Relaxed structures: amorphous B70Si16Al14 oxide

A learned potential made each cell by melting and quenching, and DFT then relaxed it at 0 K.

A cell of the glass, with its volume free (Al5B27O60Si6), relaxed in r2SCAN+rVV10:
98
Lattice="10.7096 0 0 0 10.7096 0 0 0 10.7096" pbc="T T T"
O 10.105 1.859 0.233
O 5.826 2.827 0.217
B 8.184 9.463 0.178
O 8.614 0.038 0.312
O 8.344 3.424 0.42
O 1.947 8.206 0.561
O 7.218 5.942 0.748
O 6.901 9.193 0.829
B 9.495 2.898 0.882
B 2.872 3.163 0.907
O 1.622 3.098 1.433
B 5.28 3.325 1.368
O 3.973 3.103 1.708
B 2.21 7.758 1.807
O 10.07 3.481 1.969
O 1.76 6.487 2.051
B 0.692 3.681 2.207
O 6.015 4.104 2.237
Si 6.56 5.623 2.171
B 6.592 9.617 2.154
O 5.329 6.655 2.435
O 1.845 10.512 2.513
O 7.208 0.011 2.65
O 2.895 8.431 2.809
O 5.707 8.964 2.921
B 1.099 5.95 3.084
O 0.951 4.609 3.198
B 2.688 9.723 3.248
B 0.917 0.51 3.261
O 7.66 5.911 3.311
B 5.332 7.703 3.321
O 10.377 10.631 3.366
B 7.885 0.301 3.795
O 1.201 1.636 3.908
O 0.481 6.761 4.04
O 8.058 1.627 4.115
O 3.185 10.172 4.437
B 8.124 5.472 4.497
O 5.097 7.516 4.644
O 8.493 10.057 4.58
B 9.87 10.191 4.567
O 8.505 4.166 4.685
O 3.075 5.844 4.86
Si 7.79 2.805 5.136
B 2.235 4.867 5.348
B 0.405 6.388 5.333
O 6.224 2.948 5.398
O 2.541 3.592 5.353
Al 1.575 2.18 5.478
O 8.245 6.358 5.514
Si 4.429 6.383 5.57
O 10.671 9.932 5.626
B 3.686 10.65 5.605
O 5.437 5.116 5.737
O 1.029 5.35 5.908
B 5.369 3.796 6.064
O 2.974 1.136 6.189
O 10.338 7.224 6.186
O 4.738 10.183 6.244
O 0.112 2.444 6.382
B 8.908 7.015 6.47
O 2.186 8.319 6.613
O 8.487 2.619 6.707
Al 0.537 8.729 6.675
B 9.897 3.094 7.04
O 4.576 3.282 7.036
O 4.094 6.966 7.035
O 7.017 0.861 7.073
Si 3.676 2.018 7.528
B 3.083 7.771 7.485
B 7.616 1.861 7.647
O 8.471 7.506 7.603
Al 5.67 10.612 7.691
O 9.871 4.098 7.934
O 2.307 2.672 8.121
O 4.496 1.013 8.411
O 0.094 8.832 8.399
B 10.67 4.858 8.807
O 3.001 7.953 8.837
O 6.332 9.527 8.805
O 7.549 2.317 8.915
Al 9.515 7.623 8.995
B 0.484 9.979 9.139
O 10.297 6.096 9.154
O 10.234 0.207 9.291
B 2.089 3.407 9.262
O 1.069 4.291 9.39
O 6.772 4.798 9.445
O 1.741 10.132 9.602
O 5.82 6.966 9.853
Si 7.122 3.347 10.086
Al 5.696 8.667 10.106
Si 2.781 8.944 10.095
B 6.577 5.945 10.214
O 3.013 3.262 10.263
O 8.818 8.441 10.336
B 9.647 0.705 10.423
O 4.202 9.349 10.677

A cell of the glass, with its volume free (Al6B26O60Si6), relaxed in r2SCAN+rVV10:
98
Lattice="10.8596 0 0 0 10.8596 0 0 0 10.8596" pbc="T T T"
B 5.319 1.006 0.287
O 6.682 6.719 0.311
O 3.31 9.001 0.396
O 10.431 5.069 0.545
O 4.272 1.831 0.607
O 5.177 10.519 0.606
O 4.372 6.381 0.714
B 10.528 0.19 0.902
O 9.285 0.769 0.921
Al 0.329 6.577 1.026
O 2.084 6.758 1.04
B 5.679 6.541 1.172
O 8.748 3.592 1.429
B 9.848 4.353 1.516
B 3.324 6.505 1.585
B 3.687 1.846 1.845
O 0.012 10.116 1.838
B 8.324 0.57 1.895
B 7.625 2.955 1.879
O 6.38 3.528 1.881
O 2.608 1.049 2.167
O 7.63 1.653 2.328
O 8.036 10.205 2.416
O 5.864 6.527 2.549
O 10.334 7.038 2.478
O 4.229 2.692 2.779
B 5.495 3.239 2.902
O 10.391 4.675 2.863
O 3.508 6.405 2.935
B 9.803 6.005 3.128
B 0.158 10.145 3.212
B 2.534 0.19 3.251
B 4.81 6.324 3.411
O 1.392 10.456 3.697
O 8.736 5.876 3.931
Si 8.374 9.629 3.89
O 3.709 10.77 3.925
O 7.985 8.087 4.025
O 9.987 9.85 4.071
O 5.871 3.572 4.151
O 1.615 3.278 4.471
Al 0.026 3.909 4.49
O 9.529 2.839 4.649
B 8.073 6.874 4.597
O 5.041 5.961 4.696
B 3.969 0.665 5.042
O 7.49 10.382 5.023
B 2.752 2.946 5.106
Si 5.115 4.444 5.3
O 3.067 1.629 5.384
O 3.639 3.905 5.57
B 9.535 1.972 5.664
O 10.748 5.173 5.703
O 5.092 0.425 5.77
O 10.62 1.108 5.77
O 7.59 6.585 5.837
Si 6.221 10.157 6.024
O 5.619 8.671 6.116
O 6.185 4.399 6.51
O 8.579 1.969 6.666
B 10.796 0.393 6.894
Si 7.369 5.389 6.939
O 0.974 10.37 7.01
Si 10.351 4.862 7.222
O 8.732 4.715 7.397
O 4.182 6.425 7.422
Al 5.488 7.524 7.396
O 6.811 10.484 7.518
O 0.247 3.53 7.741
B 8.86 1.385 7.866
O 9.95 0.539 7.986
O 10.768 8.543 8.025
B 0.879 9.461 8.011
O 6.716 6.296 8.141
B 3.242 6.032 8.335
O 10.787 5.991 8.341
O 2.826 4.726 8.491
B 6.782 9.808 8.688
O 6.202 8.542 8.829
Al 1.511 3.757 8.879
O 8.111 1.697 8.968
O 1.837 9.513 9.04
O 2.058 1.056 9.069
O 2.7 6.995 9.112
Si 10.347 7.369 9.059
B 2.624 10.684 9.158
O 8.833 7.474 9.465
O 3.921 10.523 9.512
Al 7.17 7.191 9.617
B 7.356 0.929 9.773
O 7.361 10.394 9.767
B 1.202 1.498 10.1
O 1.16 2.825 10.294
O 0.37 7.641 10.442
Al 2.207 7.972 10.371
O 6.429 1.551 10.573
O 0.573 0.52 10.806
B 4.136 9.939 10.792

A cell of the glass, with its volume free (Al5B27O60Si6), relaxed in r2SCAN+rVV10:
98
Lattice="10.8517 0 0 0 10.8517 0 0 0 10.8517" pbc="T T T"
O 10.523 1.111 0.195
O 2.366 7.769 0.332
O 9.805 9.613 0.278
B 5.02 0.738 0.38
B 8.595 5.134 0.438
O 8.217 0.521 0.525
O 0.734 5.591 0.528
Si 0.887 7.189 0.601
B 9.607 0.204 0.694
B 7.389 1.531 0.682
O 7.278 4.876 0.702
O 9.584 4.327 0.932
B 0.08 4.526 1.101
B 6.72 3.81 1.33
O 4.106 8.984 1.338
O 7.439 2.625 1.431
B 3.254 7.915 1.381
O 5.417 0.065 1.469
O 0.836 3.649 1.794
O 5.482 3.903 1.891
O 0.252 7.856 1.9
Al 9.79 8.951 1.978
B 4.829 9.835 2.108
O 9.855 10.748 2.226
O 3.202 6.999 2.378
B 0.601 2.573 2.603
O 10.178 2.131 2.896
O 8.541 8.343 2.959
O 1.679 1.93 3.119
B 9.859 0.857 3.245
O 8.739 6.001 3.421
O 5.111 9.755 3.426
Si 5.38 4.135 3.501
B 8.452 7.293 3.802
O 6.823 4.744 3.908
O 4.161 5.097 3.9
Si 3.75 6.671 3.877
B 8.142 4.98 4.135
O 5.162 7.46 4.1
B 5.543 8.754 4.248
O 5.203 2.713 4.253
O 9.587 0.444 4.511
B 1.835 1.636 4.472
O 7.554 1.569 4.684
O 2.583 0.523 4.762
O 8.824 4.178 5.005
O 2.656 7.078 4.953
O 8.084 7.436 5.125
B 8.603 0.96 5.338
O 6.384 9.111 5.254
Si 6.194 2.101 5.379
O 1.226 2.423 5.396
B 7.396 8.393 5.81
B 9.715 4.323 6.014
O 5.482 0.874 6.114
O 10.422 5.456 6.224
O 6.52 3.315 6.45
Al 2.555 10.787 6.352
Al 2.444 7.451 6.63
O 8.667 0.872 6.686
O 1.864 9.159 6.794
O 9.908 3.24 6.885
O 10.032 9.191 6.91
O 0.982 0.494 7.083
Al 0.718 2.353 7.083
B 5.492 3.978 7.09
O 7.715 8.659 7.108
O 5.493 5.333 7.254
B 5.002 0.608 7.356
B 0.003 6.053 7.389
O 4.006 7.213 7.353
O 3.76 0.157 7.534
O 4.431 3.201 7.504
O 1.134 6.725 7.481
Si 0.525 9.831 7.542
B 8.911 8.888 7.68
B 4.371 6.005 7.788
Al 8.955 2.076 7.886
O 1.792 3.43 7.906
O 5.797 0.729 8.482
Si 3.225 3.744 8.5
O 9.955 5.966 8.471
O 10.497 1.813 8.748
O 3.577 5.31 8.698
O 7.64 2.243 9.012
O 8.998 8.811 9.041
O 0.355 9.791 9.149
B 6.552 1.507 9.23
B 9.839 6.571 9.659
B 10.163 9.077 9.811
B 0.316 1.403 9.89
O 1.678 1.385 9.895
O 3.473 2.943 9.9
O 10.754 7.611 10.114
B 2.946 1.719 10.187
O 8.869 6.238 10.542
O 6.159 1.454 10.656
O 3.77 0.789 10.789

A cell of the glass, with its volume free (Al5B27O60Si6), relaxed in r2SCAN+rVV10:
98
Lattice="10.9465 0 0 0 10.9465 0 0 0 10.9465" pbc="T T T"
O 2.185 3.61 0.001
O 10.839 4.121 0.061
O 10.245 6.884 0.109
O 8.701 2.465 0.22
O 7.951 7.011 0.23
O 5.835 1.53 0.295
O 4.513 3.516 0.328
B 0.598 6.53 0.322
B 0.98 3.605 0.643
B 9.143 7.316 0.801
B 5.22 2.551 0.951
B 6.492 9.095 0.956
O 7.623 9.66 1.498
B 8.846 2.572 1.619
O 1.038 6.158 1.558
O 5.536 8.518 1.731
O 0.854 3.073 1.93
O 9.329 8.058 1.929
O 9.262 1.455 2.233
O 8.447 3.699 2.238
B 8.684 9.217 2.232
O 5.341 2.52 2.342
O 3.019 2.392 2.644
O 9.96 5.442 2.629
B 0.307 5.854 2.685
B 1.65 2.479 2.866
B 8.782 4.84 2.928
B 5.414 8.508 3.093
B 4.255 2.316 3.151
O 9.227 9.966 3.238
Si 8.98 0.588 3.564
O 4.181 8.776 3.574
O 7.889 5.396 3.808
O 0.983 5.959 3.861
O 6.521 8.216 3.85
O 7.454 0.773 4.015
O 1.152 1.975 4.003
O 4.642 2.002 4.464
O 1.734 8.486 4.512
O 10.014 1.02 4.721
B 7.043 4.763 4.689
Al 6.477 1.948 4.768
Si 3.225 9.042 4.848
O 7.194 3.451 4.94
B 0.186 1.795 4.972
Si 1.065 7.081 5.017
B 7.085 8.545 5.042
O 3.255 10.602 5.198
O 6.04 5.509 5.318
O 8.254 7.949 5.378
O 10.499 7.33 5.496
B 9.532 8.251 5.732
Al 4.216 0.881 5.825
O 6.476 9.518 5.82
O 2.098 6.443 6.106
O 3.797 8.147 6.086
O 5.983 0.834 6.172
O 0.384 2.299 6.185
B 5.157 5.13 6.296
B 6.917 10.71 6.283
B 3.368 6.886 6.39
O 9.894 9.418 6.357
O 5.093 3.817 6.736
O 8.117 0.063 6.839
O 4.277 5.981 6.873
B 9.389 10.503 6.993
O 3.632 1.756 7.308
Al 10.904 1.945 7.817
O 10.263 0.213 7.867
B 2.56 0.97 8.024
Si 4.56 3.02 8.018
O 2.849 10.589 7.968
O 2.167 7.981 8.382
O 1.54 1.6 8.546
O 10.878 7.156 8.455
O 5.867 2.416 8.727
O 9.812 2.906 8.662
O 8.553 6.844 8.835
B 9.658 7.678 8.885
B 1.164 7.249 9.012
O 3.601 3.733 9.078
Si 2.531 9.407 9.078
O 5.32 10.922 9.159
O 9.534 8.962 9.257
Al 10.582 10.305 9.483
O 7.812 0.832 9.693
Si 6.25 1.189 9.701
O 3.904 9.187 9.928
B 5.126 9.768 9.906
O 1.251 9.865 9.912
Al 9.438 3.794 10.046
B 8.165 6.222 9.998
O 8.121 4.894 10.105
O 1.481 6.683 10.233
B 3.415 3.629 10.449
B 8.871 1.198 10.472
O 9.995 0.527 10.612
O 6.218 9.346 10.593

A cell of the glass, with its volume free (Al6B26O60Si6), relaxed in r2SCAN+rVV10:
98
Lattice="11.1361 0 0 0 11.1361 0 0 0 11.1361" pbc="T T T"
O 0.704 7.426 0.137
B 7.147 4.685 0.241
B 0.808 6.092 0.281
O 0.209 3.199 0.469
O 4.138 4.027 0.496
O 0.617 0.842 0.623
O 7.834 5.784 0.707
B 2.941 10.052 0.922
O 9.315 10.213 0.956
B 0.652 2.119 1.148
O 6.463 3.898 1.108
O 4.16 10.674 1.051
B 5.163 3.453 1.2
O 1.47 5.539 1.338
O 7.968 8.027 1.439
O 6.731 10.393 1.467
Si 8.073 9.609 1.832
O 4.861 2.374 1.967
O 2.167 9.839 2.06
Si 5.271 10.414 2.184
Al 7.49 6.537 2.334
O 1.077 2.309 2.443
O 3.343 6.894 2.594
Si 1.926 6.112 2.793
O 4.945 9.029 2.922
B 5.511 1.809 3.041
O 5.926 6.602 2.982
O 5.353 0.475 3.278
B 2.158 10.382 3.298
O 8.688 6.07 3.443
O 0.805 7.055 3.438
Si 4.643 7.48 3.358
O 8.264 9.538 3.442
B 1.795 1.802 3.472
O 2.349 0.571 3.568
O 2.168 4.835 3.747
O 6.286 2.58 3.845
O 10.607 9.749 3.824
B 9.448 9.115 3.979
Al 0.496 8.424 4.389
O 1.982 9.551 4.386
B 9.303 6.517 4.526
O 2.028 2.605 4.596
B 1.536 4.083 4.728
O 9.626 7.892 4.692
O 4.293 7.555 4.939
O 0.165 4.184 4.962
B 5.979 3.096 5.073
O 6.94 3.883 5.643
O 9.631 5.736 5.599
O 4.803 2.83 5.673
B 10.419 4.643 5.883
B 4.636 8.389 5.99
Al 3.174 2.687 6.062
O 2.353 4.287 6.08
O 6.478 6.123 6.214
O 0.867 8.305 6.155
Al 2.138 9.621 6.192
B 6.977 4.893 6.528
O 5.939 8.417 6.461
O 3.737 9.195 6.571
B 6.761 7.38 6.686
B 2.289 5.375 6.909
O 1.309 10.857 6.997
O 10.197 4.132 7.147
O 1.087 5.949 7.124
O 7.952 7.627 7.329
O 0.14 2.043 7.388
O 2.739 1.848 7.485
O 3.427 5.839 7.468
Si 0.591 7.444 7.526
Si 1.375 1.067 7.835
O 7.497 4.642 7.772
B 10.749 3.17 7.937
O 10.195 7.322 7.942
B 8.898 7.086 8.097
O 1.452 8.168 8.646
B 3.792 6.089 8.746
B 7.74 5.087 9.002
O 4.712 7.069 8.961
O 8.479 6.27 9.24
O 10.73 3.287 9.313
O 1.187 0.771 9.442
O 3.361 5.249 9.757
O 7.22 4.378 10.046
B 5.433 7.092 10.14
O 6.516 7.834 10.272
Al 1.221 8.699 10.268
B 0.038 3.909 10.445
O 0.237 5.262 10.448
O 9.317 8.543 10.363
O 11.082 10.098 10.438
B 0.606 0.265 10.534
Al 8.087 7.381 10.838
B 4.165 5.154 10.875
O 2.53 9.633 10.86
B 9.835 9.603 10.981
O 5.083 6.149 11.125

A cell of the glass, with its volume free (Al5B27O62Si7), relaxed in r2SCAN+rVV10:
101
Lattice="10.8052 0 0 0 10.8052 0 0 0 10.8052" pbc="T T T"
B 9.595 8.497 0.107
O 1.208 5.478 0.163
O 9.387 9.845 0.406
O 4.611 3.916 0.492
O 6.875 1.191 0.593
O 3.696 1.485 0.628
O 10.508 7.77 0.74
O 0.31 2.971 1.015
O 1.002 0.029 1.164
O 8.898 3.702 1.305
O 4.774 6.399 1.262
O 2.521 7.183 1.31
B 9.865 2.755 1.544
O 6.854 4.814 1.528
Si 5.261 4.814 1.623
Al 0.719 6.688 1.577
B 6.656 0.434 1.729
B 3.715 7.124 2.001
O 5.397 10.762 2.017
Si 4.091 0.905 2.082
B 7.851 4.038 2.081
O 9.6 1.61 2.212
B 1.552 10.588 2.396
O 7.661 0.191 2.599
O 0.055 5.491 2.643
O 2.847 0.085 2.692
B 8.729 0.936 3.033
O 4.515 2.172 3
O 4.648 4.535 3.084
O 3.991 7.627 3.181
O 6.362 7.237 3.266
O 7.763 3.621 3.385
O 0.361 7.748 3.447
O 0.756 10.089 3.38
O 8.673 6.808 3.452
B 4.205 3.33 3.64
Si 10.206 6.404 3.792
B 7.391 6.543 3.827
B 5.2 7.556 3.958
B 0.162 9.039 3.981
O 8.885 0.923 4.374
B 7.136 4.164 4.508
O 7.095 5.5 4.693
O 3.476 3.343 4.752
O 10.176 9.127 5.056
O 5.203 7.779 5.235
B 9.379 1.794 5.313
O 10.68 2.15 5.31
O 10.316 5.824 5.255
O 6.521 3.298 5.371
O 2.939 5.76 5.707
B 7.119 2.217 6.003
Si 2.891 4.18 6.002
O 4.74 10.317 6.046
B 9.385 9.436 6.144
O 8.487 2.317 6.205
O 1.368 3.716 6.185
O 8.166 8.775 6.199
B 5.093 0.718 6.447
O 6.428 1.146 6.418
B 0.64 2.565 6.388
B 10.804 5.773 6.527
B 2.356 6.769 6.468
Al 4.604 8.686 6.598
O 3.026 7.868 6.806
O 4.165 1.61 6.934
O 1.06 6.536 6.929
O 9.752 10.287 7.115
B 7.536 8.114 7.194
O 3.714 3.877 7.376
O 10.079 5.028 7.402
O 0.692 1.86 7.521
O 6.242 8.41 7.587
O 1.686 10.017 7.652
Al 0.329 0.215 7.844
B 4.149 2.647 7.792
O 8.183 7.086 7.85
O 4.138 9.24 8.524
B 10.009 4.91 8.746
Si 2.516 9.224 8.743
O 4.533 2.461 9.102
B 8.769 6.986 9.068
Al 5.756 9.086 9.168
O 1.83 7.87 9.314
O 10.651 3.886 9.381
O 9.331 5.819 9.51
O 6.609 10.497 9.574
O 0.127 0.15 9.77
O 4.025 6.274 9.821
O 8.664 0.877 9.875
O 8.796 8.098 9.859
O 2.382 10.176 10.144
B 7.333 0.575 10.244
O 2.299 3.297 10.171
B 9.607 0.035 10.319
Al 2.393 6.613 10.27
O 5.775 7.859 10.425
Si 3.793 2.775 10.485
Si 0.868 3.885 10.61
B 4.925 6.882 10.586
B 1.252 10.642 10.66
